Relaxed structures from a DFT study of these cases:
- tetrakis(dimethylamido)hafnium adsorbed on a full inhibitor layer of butylphosphonic acid (bound by BuPO3H2 + OH* → PC4H10O3* + H2O; 5.6 per nm²) on Cu2O(100) with 5.6 bridging OH per nm² (a model of copper's native oxide)
- the reaction [C4H9O3P]H* + Hf(NMe2)4 → [C4H9O3P]Hf(NMe2)3* + HNMe2 (Hf(NMe2)4 = tetrakis(dimethylamido)hafnium) at a full inhibitor layer of butylphosphonic acid (bound by BuPO3H2 + OH* → PC4H10O3* + H2O; 5.6 per nm²) on Cu2O(100) with 5.6 bridging OH per nm² (a model of copper's native oxide)
- the reaction Hf(NMe2)4 → Hf(NMe2)3* + NMe2* (Hf(NMe2)4 = tetrakis(dimethylamido)hafnium) at a full inhibitor layer of butylphosphonic acid (bound by BuPO3H2 + OH* → PC4H10O3* + H2O; 5.6 per nm²) on Cu2O(100) with 5.6 bridging OH per nm² (a model of copper's native oxide)
- tetrakis(dimethylamido)hafnium adsorbed on a full inhibitor layer of butylphosphonic acid (bound by BuPO3H2 + OH* → PC4H10O3* + H2O; 5.6 per nm²), less one molecule per cell, on Cu2O(100) with 5.6 bridging OH per nm² (a model of copper's native oxide)
- the reaction [C4H9O3P]H* + Hf(NMe2)4 → [C4H9O3P]Hf(NMe2)3* + HNMe2 (Hf(NMe2)4 = tetrakis(dimethylamido)hafnium) at a full inhibitor layer of butylphosphonic acid (bound by BuPO3H2 + OH* → PC4H10O3* + H2O; 5.6 per nm²), less one molecule per cell, on Cu2O(100) with 5.6 bridging OH per nm² (a model of copper's native oxide)
- the reaction O-H* + Hf(NMe2)4 → O-Hf(NMe2)3* + HNMe2 (Hf(NMe2)4 = tetrakis(dimethylamido)hafnium) at a full inhibitor layer of butylphosphonic acid (bound by BuPO3H2 + OH* → PC4H10O3* + H2O; 5.6 per nm²), less one molecule per cell, on Cu2O(100) with 5.6 bridging OH per nm² (a model of copper's native oxide)
- the reaction Hf(NMe2)4 → Hf(NMe2)3* + NMe2* (Hf(NMe2)4 = tetrakis(dimethylamido)hafnium) at a full inhibitor layer of butylphosphonic acid (bound by BuPO3H2 + OH* → PC4H10O3* + H2O; 5.6 per nm²), less one molecule per cell, on Cu2O(100) with 5.6 bridging OH per nm² (a model of copper's native oxide)

They can include metastable forms and reference structures, such as a clean host or a free molecule. Learned potentials proposed many of the starting structures, and made any amorphous part.

A slab (C40Cu64H112HfN4O56P8), relaxed in r2SCAN+rVV10 with the first 56 atoms held:
285
Lattice="11.9648 0 0 0 11.9648 0 0 0 35" pbc="T T F"
H 2.984 0.804 6.008
H 8.967 0.816 6.012
H 5.975 3.802 6.002
H 11.955 3.81 6.005
H 2.991 6.791 6.003
H 8.97 6.787 6
H 5.982 9.79 6.003
H 11.963 9.783 6.015
O 5.976 2.989 6.521
O 11.957 2.994 6.521
O 2.989 5.976 6.522
O 8.971 5.975 6.521
O 5.98 8.975 6.521
O 11.962 8.967 6.53
O 2.984 11.954 6.526
O 8.966 11.963 6.525
Cu 1.565 0.014 7.71
Cu 4.402 0.014 7.711
Cu 7.549 0.019 7.712
Cu 10.384 0.017 7.71
Cu 1.411 3.013 7.706
Cu 4.558 3.011 7.706
Cu 7.394 3.013 7.707
Cu 10.54 3.014 7.707
Cu 1.57 6.001 7.707
Cu 4.406 5.999 7.708
Cu 7.552 5.999 7.706
Cu 10.388 6.001 7.708
Cu 1.416 8.988 7.714
Cu 4.563 8.997 7.707
Cu 7.397 8.995 7.708
Cu 10.542 8.988 7.713
O 5.975 0.001 8.656
O 2.984 2.989 8.651
O 8.967 2.991 8.653
O 5.98 5.982 8.652
O 11.962 5.983 8.652
O 2.992 8.972 8.655
O 8.968 8.971 8.656
O 11.957 11.963 8.655
Cu 2.983 1.487 9.713
Cu 5.978 1.505 9.71
Cu 8.969 1.488 9.714
Cu 11.959 1.503 9.708
Cu 2.985 4.491 9.708
Cu 5.98 4.481 9.716
Cu 8.97 4.493 9.71
Cu 11.96 4.482 9.714
Cu 2.989 7.469 9.715
Cu 5.978 7.486 9.708
Cu 8.969 7.469 9.718
Cu 11.961 7.485 9.71
Cu 2.986 10.476 9.71
Cu 5.977 10.463 9.717
Cu 8.969 10.476 9.71
Cu 11.958 10.46 9.715
O 5.977 2.99 10.79
O 11.954 2.989 10.786
O 2.984 5.976 10.788
O 8.964 5.978 10.791
O 5.977 8.97 10.789
O 11.953 8.97 10.791
O 2.983 11.962 10.789
O 8.966 11.962 10.789
Cu 7.437 2.948 11.907
Cu 1.453 2.95 11.9
Cu 4.504 2.96 11.887
Cu 10.483 2.958 11.886
Cu 1.512 5.95 11.887
Cu 4.445 5.937 11.905
Cu 7.492 5.947 11.89
Cu 10.426 5.94 11.906
Cu 1.451 8.927 11.904
Cu 4.505 8.937 11.887
Cu 7.435 8.93 11.908
Cu 10.482 8.939 11.891
Cu 1.51 11.929 11.886
Cu 4.446 11.922 11.902
Cu 7.495 11.931 11.888
Cu 10.427 11.92 11.906
O 2.986 2.922 12.901
O 8.971 2.917 12.908
O 5.977 5.906 12.908
O 11.961 5.914 12.905
O 2.987 8.892 12.901
O 8.967 8.899 12.912
O 5.979 11.889 12.904
O 11.961 11.885 12.905
Cu 5.864 1.57 13.783
Cu 11.851 1.569 13.777
Cu 2.877 4.566 13.783
Cu 8.855 4.563 13.785
Cu 5.872 7.552 13.785
Cu 11.845 7.557 13.786
Cu 2.878 10.539 13.774
Cu 8.858 10.545 13.788
Cu 2.958 1.337 13.897
Cu 8.939 1.333 13.907
Cu 5.944 4.323 13.908
Cu 11.929 4.33 13.901
Cu 2.956 7.314 13.906
Cu 8.931 7.316 13.91
Cu 5.95 10.306 13.904
Cu 11.925 10.304 13.907
O 5.884 2.89 15.191
O 11.873 2.893 15.176
O 2.899 5.885 15.192
O 8.872 5.882 15.191
O 5.892 8.874 15.189
O 11.864 8.875 15.193
O 2.901 11.864 15.172
O 8.881 11.868 15.192
O 2.384 2.797 15.682
O 8.358 2.793 15.693
O 5.374 5.786 15.695
O 11.347 5.788 15.691
O 2.375 8.771 15.689
O 8.364 8.779 15.701
O 5.375 11.766 15.683
O 11.356 11.765 15.692
P 0.993 2.704 16.284
P 6.968 2.699 16.298
P 3.984 5.694 16.299
P 9.958 5.691 16.297
P 0.986 8.683 16.298
P 6.972 8.685 16.301
P 3.983 11.672 16.282
P 9.966 11.678 16.299
H 0.222 0.627 16.378
H 6.205 0.623 16.384
H 3.215 3.619 16.382
H 9.189 3.615 16.385
H 0.214 6.61 16.389
H 6.204 6.61 16.39
H 3.209 9.596 16.374
H 9.193 9.604 16.394
O 3.754 10.293 16.949
O 0.764 1.327 16.954
O 6.741 1.32 16.966
O 3.753 4.315 16.964
O 9.732 4.312 16.964
O 0.755 7.306 16.968
O 6.742 7.308 16.97
O 9.733 10.303 16.973
H 4.137 1.838 17.321
H 10.123 1.85 17.326
H 1.143 4.839 17.309
H 7.12 4.831 17.336
H 4.136 7.825 17.339
H 10.112 7.822 17.336
H 1.149 10.817 17.331
H 7.12 10.819 17.333
C 3.779 0.857 17.638
C 0.794 3.859 17.638
C 9.773 0.87 17.653
C 6.769 3.848 17.658
C 3.785 6.843 17.659
C 9.76 6.84 17.658
C 0.795 9.837 17.655
C 6.771 9.837 17.658
H 2.705 0.941 17.811
H 8.701 0.95 17.838
H 5.696 3.927 17.838
H 11.687 3.938 17.821
H 2.712 6.922 17.839
H 8.688 6.92 17.839
H 5.699 9.916 17.842
H 11.687 9.92 17.837
H 5.554 0.287 18.741
H 11.567 0.319 18.736
H 2.584 3.288 18.716
H 8.557 3.292 18.744
H 5.574 6.289 18.748
H 11.549 6.269 18.738
H 2.583 9.27 18.737
H 8.562 9.254 18.727
C 4.486 0.412 18.921
C 10.5 0.438 18.931
C 1.521 3.43 18.916
C 7.49 3.41 18.936
C 4.506 6.403 18.939
C 10.484 6.401 18.935
C 1.517 9.397 18.932
C 7.502 9.404 18.933
H 4.097 11.402 19.235
H 7.111 2.433 19.256
H 1.128 2.467 19.257
H 4.129 5.424 19.253
H 10.095 5.431 19.262
H 1.133 8.424 19.254
H 7.103 8.442 19.277
H 10.123 11.428 19.256
H 1.661 5.451 19.63
H 7.665 11.422 19.647
H 4.638 2.407 19.71
H 10.613 2.447 19.683
H 7.604 5.415 19.706
H 4.619 8.404 19.714
H 10.628 8.409 19.68
H 1.658 11.4 19.697
C 4.287 1.421 20.045
C 10.309 1.457 20.048
C 1.359 4.47 20.018
C 10.308 7.426 20.049
C 7.357 10.444 20.038
C 7.296 4.422 20.059
C 4.306 7.412 20.065
C 1.335 10.414 20.053
H 3.216 1.535 20.244
H 9.242 1.538 20.284
H 6.229 4.503 20.293
H 0.299 4.561 20.275
H 3.237 7.495 20.288
H 9.243 7.524 20.284
H 0.269 10.51 20.284
H 6.3 10.546 20.306
H 3.234 4.098 21.049
H 9.234 10.016 21.039
H 0.198 1.078 21.116
H 9.146 4.039 21.129
H 0.19 7.016 21.113
H 3.176 9.984 21.124
H 6.082 0.934 21.166
H 6.144 7.015 21.151
C 5.003 1.021 21.325
C 11.087 1.119 21.312
C 2.163 4.145 21.268
C 8.07 4.065 21.32
C 5.067 7.056 21.334
C 11.082 7.08 21.313
C 2.102 10.05 21.317
C 8.172 10.114 21.281
H 4.646 0.053 21.684
H 10.789 0.146 21.712
H 7.778 3.078 21.689
H 1.873 3.176 21.681
H 4.761 6.079 21.718
H 10.765 6.115 21.718
H 1.779 9.081 21.709
H 7.848 9.17 21.729
H 2.013 4.898 22.046
H 8.072 10.893 22.04
H 4.841 1.744 22.127
H 10.919 1.865 22.092
H 7.887 4.786 22.12
H 4.89 7.793 22.122
H 10.93 7.833 22.089
H 1.951 10.794 22.103
H 5.303 3.78 22.928
H 5.561 10.283 22.925
H 2.408 1.06 23.183
H 1.093 2.154 23.637
H 6.446 11.576 23.74
H 0.888 0.402 23.814
H 7.162 2.269 23.831
H 3.763 3.792 23.807
H 3.397 9.551 23.835
C 1.612 1.226 23.922
C 4.846 3.724 23.93
C 5.792 10.716 23.912
H 5.183 4.616 24.481
H 6.368 9.958 24.466
N 5.2 2.507 24.617
N 4.597 11.113 24.618
C 6.633 2.367 24.791
C 3.692 9.996 24.798
N 2.154 1.305 25.263
H 7.067 3.226 25.324
H 2.775 10.316 25.305
Hf 4.149 0.969 25.434
H 6.868 1.472 25.385
H 4.145 9.194 25.401
H 0.587 2.473 26.064
H 0.372 0.726 26.243
C 1.124 1.53 26.249
H 1.559 1.579 27.249
N 4.564 0.899 27.422
H 4.846 2.975 27.569
H 4.401 10.78 27.622
C 4.884 2.081 28.196
C 4.625 11.662 28.226
H 5.892 2.021 28.636
H 5.623 11.518 28.669
H 4.177 2.223 29.027
H 3.905 11.693 29.057

A slab (C40Cu64H112HfN4O56P8), relaxed in r2SCAN+rVV10 with the first 56 atoms held:
285
Lattice="11.9648 0 0 0 11.9648 0 0 0 35" pbc="T T F"
H 2.984 0.804 6.008
H 8.967 0.816 6.012
H 5.975 3.802 6.002
H 11.955 3.81 6.005
H 2.991 6.791 6.003
H 8.97 6.787 6
H 5.982 9.79 6.003
H 11.963 9.783 6.015
O 5.976 2.989 6.521
O 11.957 2.994 6.521
O 2.989 5.976 6.522
O 8.971 5.975 6.521
O 5.98 8.975 6.521
O 11.962 8.967 6.53
O 2.984 11.954 6.526
O 8.966 11.963 6.525
Cu 1.565 0.014 7.71
Cu 4.402 0.014 7.711
Cu 7.549 0.019 7.712
Cu 10.384 0.017 7.71
Cu 1.411 3.013 7.706
Cu 4.558 3.011 7.706
Cu 7.394 3.013 7.707
Cu 10.54 3.014 7.707
Cu 1.57 6.001 7.707
Cu 4.406 5.999 7.708
Cu 7.552 5.999 7.706
Cu 10.388 6.001 7.708
Cu 1.416 8.988 7.714
Cu 4.563 8.997 7.707
Cu 7.397 8.995 7.708
Cu 10.542 8.988 7.713
O 5.975 0.001 8.656
O 2.984 2.989 8.651
O 8.967 2.991 8.653
O 5.98 5.982 8.652
O 11.962 5.983 8.652
O 2.992 8.972 8.655
O 8.968 8.971 8.656
O 11.957 11.963 8.655
Cu 2.983 1.487 9.713
Cu 5.978 1.505 9.71
Cu 8.969 1.488 9.714
Cu 11.959 1.503 9.708
Cu 2.985 4.491 9.708
Cu 5.98 4.481 9.716
Cu 8.97 4.493 9.71
Cu 11.96 4.482 9.714
Cu 2.989 7.469 9.715
Cu 5.978 7.486 9.708
Cu 8.969 7.469 9.718
Cu 11.961 7.485 9.71
Cu 2.986 10.476 9.71
Cu 5.977 10.463 9.717
Cu 8.969 10.476 9.71
Cu 11.958 10.46 9.715
O 5.973 2.99 10.79
O 11.959 2.989 10.786
O 2.986 5.976 10.787
O 8.965 5.977 10.79
O 5.969 8.97 10.788
O 11.959 8.969 10.791
O 2.983 11.962 10.79
O 8.961 11.962 10.789
Cu 7.435 2.949 11.903
Cu 1.455 2.95 11.903
Cu 4.501 2.958 11.889
Cu 10.486 2.955 11.883
Cu 1.513 5.947 11.884
Cu 4.445 5.941 11.905
Cu 7.491 5.949 11.886
Cu 10.43 5.942 11.9
Cu 1.454 8.933 11.909
Cu 4.498 8.94 11.889
Cu 7.432 8.935 11.902
Cu 10.485 8.94 11.887
Cu 1.511 11.929 11.889
Cu 4.442 11.926 11.909
Cu 7.489 11.932 11.889
Cu 10.425 11.922 11.903
O 2.987 2.918 12.906
O 8.97 2.913 12.9
O 5.978 5.915 12.906
O 11.963 5.912 12.9
O 2.986 8.902 12.912
O 8.966 8.908 12.9
O 5.975 11.897 12.911
O 11.958 11.888 12.903
Cu 5.864 1.579 13.787
Cu 11.845 1.571 13.777
Cu 2.871 4.566 13.781
Cu 8.854 4.562 13.77
Cu 5.853 7.562 13.781
Cu 11.853 7.559 13.78
Cu 2.873 10.548 13.79
Cu 8.852 10.551 13.783
Cu 2.956 1.333 13.903
Cu 8.944 1.332 13.902
Cu 5.955 4.33 13.901
Cu 11.934 4.325 13.894
Cu 2.959 7.317 13.907
Cu 8.939 7.324 13.893
Cu 5.935 10.313 13.906
Cu 11.939 10.307 13.905
O 5.895 2.904 15.189
O 11.867 2.893 15.179
O 2.895 5.885 15.19
O 8.882 5.888 15.168
O 5.87 8.882 15.188
O 11.88 8.878 15.189
O 2.891 11.871 15.193
O 8.881 11.87 15.188
O 2.377 2.797 15.683
O 8.37 2.795 15.688
O 5.37 5.789 15.689
O 11.36 5.793 15.669
O 2.389 8.783 15.702
O 8.347 8.79 15.683
O 5.365 11.779 15.703
O 11.355 11.759 15.693
P 0.986 2.703 16.287
P 6.98 2.712 16.295
P 3.981 5.691 16.296
P 9.97 5.7 16.273
P 0.996 8.686 16.299
P 6.959 8.692 16.292
P 3.973 11.688 16.305
P 9.964 11.674 16.296
H 0.221 0.624 16.381
H 6.197 0.642 16.393
H 3.211 3.617 16.378
H 9.202 3.622 16.37
H 0.228 6.612 16.373
H 6.196 6.613 16.38
H 3.212 9.612 16.403
H 9.181 9.607 16.385
O 9.745 4.323 16.944
O 0.759 1.326 16.957
O 6.743 1.339 16.969
O 3.757 4.309 16.957
O 0.766 7.303 16.958
O 6.737 7.313 16.959
O 3.742 10.315 16.984
O 9.726 10.298 16.966
H 10.126 1.845 17.323
H 4.129 1.859 17.321
H 1.144 4.835 17.32
H 7.141 4.853 17.317
H 4.13 7.819 17.348
H 10.12 7.836 17.293
H 7.117 10.82 17.333
H 1.144 10.812 17.357
C 9.771 0.866 17.65
C 0.788 3.855 17.643
C 6.795 3.873 17.649
C 9.765 6.858 17.622
C 3.779 0.882 17.656
C 3.78 6.835 17.662
C 0.789 9.827 17.666
C 6.76 9.839 17.652
H 2.709 0.964 17.85
H 8.698 0.951 17.829
H 11.681 3.94 17.823
H 5.723 3.953 17.837
H 2.706 6.912 17.838
H 8.692 6.941 17.795
H 5.688 9.923 17.832
H 11.679 9.906 17.837
H 5.573 0.262 18.699
H 11.555 0.295 18.738
H 2.573 3.286 18.73
H 8.597 3.344 18.726
H 11.543 6.294 18.725
H 8.543 9.256 18.733
H 5.567 6.297 18.76
H 2.569 9.274 18.767
C 10.49 0.43 18.93
C 4.524 0.456 18.925
C 1.508 3.417 18.923
C 7.529 3.444 18.924
C 4.495 6.388 18.94
C 10.477 6.434 18.91
C 1.498 9.372 18.946
C 7.479 9.395 18.93
H 7.168 2.461 19.241
H 4.135 5.396 19.235
H 1.129 8.381 19.234
H 1.119 2.447 19.252
H 10.081 5.472 19.25
H 7.083 8.427 19.256
H 10.098 11.427 19.26
H 4.101 11.484 19.305
H 4.752 2.492 19.563
H 10.621 8.456 19.618
H 10.636 2.441 19.675
H 1.649 5.428 19.665
H 7.608 5.449 19.692
H 7.639 11.401 19.676
H 4.569 8.373 19.761
H 1.588 11.351 19.784
C 4.449 1.533 20.002
C 10.311 1.458 20.041
C 1.331 4.444 20.035
C 10.295 7.481 20.003
C 7.309 10.421 20.044
C 7.325 4.451 20.051
C 4.261 7.37 20.083
C 1.27 10.347 20.095
H 9.229 7.586 20.227
H 9.246 1.56 20.271
H 3.408 1.661 20.318
H 0.266 4.542 20.274
H 6.258 4.51 20.294
H 3.188 7.435 20.288
H 0.196 10.421 20.298
H 6.245 10.528 20.275
H 6.365 1.09 20.917
H 0.186 1.041 21.12
H 3.179 4.001 21.079
H 9.192 4.093 21.104
H 0.159 7.038 21.082
H 9.151 10.007 21.117
C 5.322 1.231 21.211
H 6.084 6.984 21.199
H 3.088 9.954 21.217
C 11.076 1.107 21.309
C 2.11 4.096 21.294
C 8.117 4.118 21.308
C 11.053 7.15 21.277
C 8.076 10.069 21.311
C 5.002 6.991 21.357
C 2.005 9.948 21.367
H 10.753 0.141 21.707
H 4.997 0.319 21.719
H 1.772 3.149 21.725
H 7.836 3.139 21.705
H 4.713 5.992 21.696
H 10.701 6.212 21.712
H 1.722 8.941 21.685
H 7.758 9.102 21.709
H 5.289 2.047 21.937
H 10.931 7.93 22.033
H 10.922 1.857 22.088
H 1.987 4.864 22.061
H 7.944 4.858 22.093
H 7.919 10.818 22.09
H 4.784 7.691 22.167
H 1.778 10.631 22.188
H 2.471 0.93 22.62
H 11.586 4.421 22.795
H 1.104 6.437 23.352
H 3.673 1.85 23.536
C 2.868 1.117 23.632
H 3.739 4.34 23.557
H 0.29 0.371 23.784
C 11.49 4.321 23.888
H 3.321 0.174 23.977
H 11.275 3.268 24.099
H 5.337 3.905 24.185
H 10.61 4.908 24.194
C 4.429 4.492 24.397
H 4.714 5.555 24.389
C 0.98 6.161 24.412
N 1.849 1.592 24.537
N 0.721 4.749 24.582
C 0.804 0.61 24.728
H 0.155 6.774 24.804
H 1.893 6.45 24.94
H 1.202 11.628 25.128
H 0.052 0.974 25.434
Hf 1.912 3.388 25.518
N 3.809 4.107 25.65
H 5.611 3.754 26.699
C 4.679 4.332 26.781
H 4.963 5.392 26.869
N 1.141 3.094 27.369
H 11.582 4.522 27.468
H 2.545 1.535 27.561
H 4.181 4.042 27.709
C 1.733 2.009 28.127
C 0.045 3.72 28.072
H 11.21 3 28.302
H 0.999 1.223 28.362
H 0.373 4.152 29.029
H 2.157 2.359 29.08

A slab (C40Cu64H112HfN4O56P8), relaxed in r2SCAN+rVV10 with the first 56 atoms held:
285
Lattice="11.9648 0 0 0 11.9648 0 0 0 35" pbc="T T F"
H 2.984 0.804 6.008
H 8.967 0.816 6.012
H 5.975 3.802 6.002
H 11.955 3.81 6.005
H 2.991 6.791 6.003
H 8.97 6.787 6
H 5.982 9.79 6.003
H 11.963 9.783 6.015
O 5.976 2.989 6.521
O 11.957 2.994 6.521
O 2.989 5.976 6.522
O 8.971 5.975 6.521
O 5.98 8.975 6.521
O 11.962 8.967 6.53
O 2.984 11.954 6.526
O 8.966 11.963 6.525
Cu 1.565 0.014 7.71
Cu 4.402 0.014 7.711
Cu 7.549 0.019 7.712
Cu 10.384 0.017 7.71
Cu 1.411 3.013 7.706
Cu 4.558 3.011 7.706
Cu 7.394 3.013 7.707
Cu 10.54 3.014 7.707
Cu 1.57 6.001 7.707
Cu 4.406 5.999 7.708
Cu 7.552 5.999 7.706
Cu 10.388 6.001 7.708
Cu 1.416 8.988 7.714
Cu 4.563 8.997 7.707
Cu 7.397 8.995 7.708
Cu 10.542 8.988 7.713
O 5.975 0.001 8.656
O 2.984 2.989 8.651
O 8.967 2.991 8.653
O 5.98 5.982 8.652
O 11.962 5.983 8.652
O 2.992 8.972 8.655
O 8.968 8.971 8.656
O 11.957 11.963 8.655
Cu 2.983 1.487 9.713
Cu 5.978 1.505 9.71
Cu 8.969 1.488 9.714
Cu 11.959 1.503 9.708
Cu 2.985 4.491 9.708
Cu 5.98 4.481 9.716
Cu 8.97 4.493 9.71
Cu 11.96 4.482 9.714
Cu 2.989 7.469 9.715
Cu 5.978 7.486 9.708
Cu 8.969 7.469 9.718
Cu 11.961 7.485 9.71
Cu 2.986 10.476 9.71
Cu 5.977 10.463 9.717
Cu 8.969 10.476 9.71
Cu 11.958 10.46 9.715
O 5.976 2.991 10.792
O 11.954 2.99 10.788
O 2.984 5.977 10.789
O 8.963 5.978 10.793
O 5.976 8.971 10.79
O 11.953 8.97 10.792
O 2.982 11.962 10.79
O 8.966 11.963 10.79
Cu 1.451 2.974 11.905
Cu 4.502 2.982 11.889
Cu 7.435 2.973 11.912
Cu 10.483 2.983 11.889
Cu 1.512 5.973 11.889
Cu 4.443 5.962 11.91
Cu 7.491 5.971 11.893
Cu 10.424 5.964 11.91
Cu 1.451 8.953 11.909
Cu 4.504 8.961 11.89
Cu 7.434 8.954 11.912
Cu 10.482 8.962 11.893
Cu 4.444 11.946 11.907
Cu 10.425 11.945 11.909
Cu 1.51 11.954 11.889
Cu 7.494 11.954 11.89
O 2.985 2.965 12.906
O 8.97 2.963 12.912
O 5.976 5.952 12.913
O 11.96 5.957 12.908
O 2.987 8.939 12.907
O 8.967 8.942 12.915
O 5.978 11.934 12.908
O 11.96 11.933 12.909
Cu 5.862 1.614 13.79
Cu 11.847 1.615 13.786
Cu 2.876 4.609 13.791
Cu 8.85 4.608 13.794
Cu 5.867 7.596 13.795
Cu 11.844 7.599 13.793
Cu 2.872 10.585 13.784
Cu 8.856 10.588 13.793
Cu 2.956 1.381 13.903
Cu 8.942 1.38 13.91
Cu 5.947 4.369 13.913
Cu 11.929 4.375 13.906
Cu 2.96 7.36 13.911
Cu 8.931 7.36 13.915
Cu 5.95 10.351 13.908
Cu 11.93 10.351 13.91
O 5.886 2.937 15.195
O 11.871 2.942 15.184
O 2.903 5.932 15.195
O 8.869 5.93 15.198
O 5.89 8.922 15.195
O 11.869 8.922 15.195
O 2.897 11.912 15.182
O 8.885 11.915 15.192
O 2.383 2.848 15.686
O 8.361 2.843 15.696
O 5.378 5.835 15.701
O 11.345 5.838 15.694
O 2.38 8.82 15.694
O 8.364 8.829 15.702
O 5.373 11.815 15.685
O 11.361 11.816 15.694
P 6.971 2.747 16.301
P 0.993 2.757 16.291
P 3.988 5.743 16.303
P 9.957 5.742 16.303
P 0.99 8.732 16.3
P 6.973 8.738 16.305
P 3.983 11.723 16.289
P 9.971 11.727 16.299
H 0.229 0.681 16.388
H 6.208 0.672 16.388
H 3.219 3.671 16.389
H 9.194 3.667 16.395
H 0.217 6.661 16.394
H 6.211 6.663 16.401
H 3.215 9.648 16.386
H 9.199 9.655 16.397
O 0.765 1.381 16.964
O 6.746 1.366 16.968
O 3.757 4.364 16.97
O 9.732 4.363 16.973
O 0.759 7.354 16.972
O 6.744 7.362 16.98
O 3.754 10.346 16.961
O 9.739 10.352 16.973
H 4.14 1.891 17.323
H 10.123 1.899 17.328
H 1.145 4.892 17.316
H 7.122 4.876 17.347
H 4.138 7.875 17.344
H 10.113 7.872 17.342
H 1.149 10.865 17.335
H 7.125 10.873 17.334
C 3.782 0.912 17.643
C 0.795 3.913 17.645
C 9.776 0.918 17.655
C 6.77 3.893 17.664
C 3.788 6.892 17.665
C 9.761 6.891 17.663
C 0.797 9.884 17.658
C 6.775 9.892 17.661
H 2.709 0.997 17.817
H 8.704 0.996 17.839
H 5.697 3.972 17.841
H 11.688 3.993 17.827
H 2.715 6.97 17.845
H 8.689 6.972 17.846
H 5.704 9.972 17.848
H 11.689 9.967 17.841
H 5.558 0.344 18.747
H 11.57 0.368 18.737
H 2.584 3.34 18.724
H 11.549 6.319 18.744
H 2.585 9.314 18.739
H 8.567 9.304 18.725
H 8.554 3.334 18.756
H 5.577 6.331 18.751
C 4.49 0.472 18.928
C 10.504 0.487 18.932
C 7.486 3.45 18.944
C 1.521 3.483 18.923
C 4.51 6.453 18.943
C 10.484 6.452 18.94
C 1.52 9.445 18.935
C 7.509 9.46 18.935
H 4.101 11.463 19.247
H 1.127 2.52 19.263
H 7.106 2.471 19.257
H 4.129 5.478 19.262
H 10.095 5.482 19.268
H 1.133 8.474 19.261
H 7.107 8.502 19.284
H 10.127 11.476 19.258
H 1.67 5.501 19.643
H 7.683 11.481 19.641
H 4.645 2.47 19.702
H 10.615 2.496 19.683
H 7.602 5.448 19.727
H 4.635 8.456 19.71
H 10.633 8.459 19.686
H 1.668 11.45 19.695
C 4.293 1.488 20.045
C 10.313 1.507 20.049
C 1.359 4.521 20.027
C 7.375 10.505 20.038
C 7.284 4.456 20.071
C 4.32 7.467 20.066
C 10.309 7.477 20.055
C 1.345 10.465 20.054
H 3.222 1.605 20.242
H 9.247 1.586 20.286
H 6.215 4.541 20.292
H 0.298 4.618 20.278
H 3.253 7.556 20.295
H 9.244 7.578 20.287
H 0.28 10.565 20.29
H 6.32 10.611 20.313
H 9.258 10.073 21.026
H 0.203 1.13 21.113
H 3.224 4.128 21.071
H 0.187 7.063 21.124
H 6.163 7.063 21.142
H 3.19 10.035 21.117
H 6.084 0.994 21.17
H 9.118 4.052 21.162
C 5.006 1.099 21.329
C 11.093 1.169 21.31
C 8.04 4.086 21.339
C 2.152 4.188 21.282
C 5.087 7.113 21.333
C 11.079 7.128 21.32
C 2.116 10.102 21.315
C 8.198 10.175 21.275
H 4.637 0.141 21.706
H 10.798 0.194 21.708
H 7.735 3.1 21.7
H 1.848 3.222 21.694
H 4.777 6.14 21.724
H 10.759 6.163 21.724
H 1.795 9.133 21.707
H 7.874 9.234 21.728
H 8.107 10.957 22.032
H 4.857 1.837 22.119
H 10.924 1.912 22.093
H 7.852 4.805 22.14
H 2.006 4.942 22.058
H 4.921 7.855 22.118
H 10.926 7.881 22.097
H 1.969 10.844 22.102
H 5.603 10.333 22.835
H 5.178 3.836 23.097
H 2.398 1.123 23.184
H 0.858 0.423 23.711
H 1.082 2.182 23.71
H 3.474 9.476 23.715
H 6.445 11.615 23.711
C 5.82 10.727 23.841
C 1.585 1.225 23.917
H 3.611 3.688 23.912
H 7.098 2.42 23.955
C 4.691 3.691 24.075
H 6.421 9.963 24.359
N 4.613 11.049 24.565
N 5.112 2.466 24.709
H 4.938 4.574 24.685
C 3.753 9.889 24.696
C 6.547 2.418 24.908
H 2.826 10.148 25.219
N 2.096 1.167 25.271
H 4.242 9.081 25.262
Hf 4.094 0.859 25.44
H 6.837 1.51 25.452
H 6.907 3.274 25.499
H 0.298 0.489 26.154
H 0.506 2.245 26.15
C 1.045 1.292 26.253
H 1.46 1.244 27.26
N 4.481 0.698 27.428
H 4.566 10.569 27.538
H 4.51 2.786 27.669
C 4.671 11.443 28.184
C 4.638 1.874 28.259
H 5.67 11.402 28.643
H 5.634 1.915 28.725
H 3.937 11.353 28.998
H 3.898 1.897 29.073
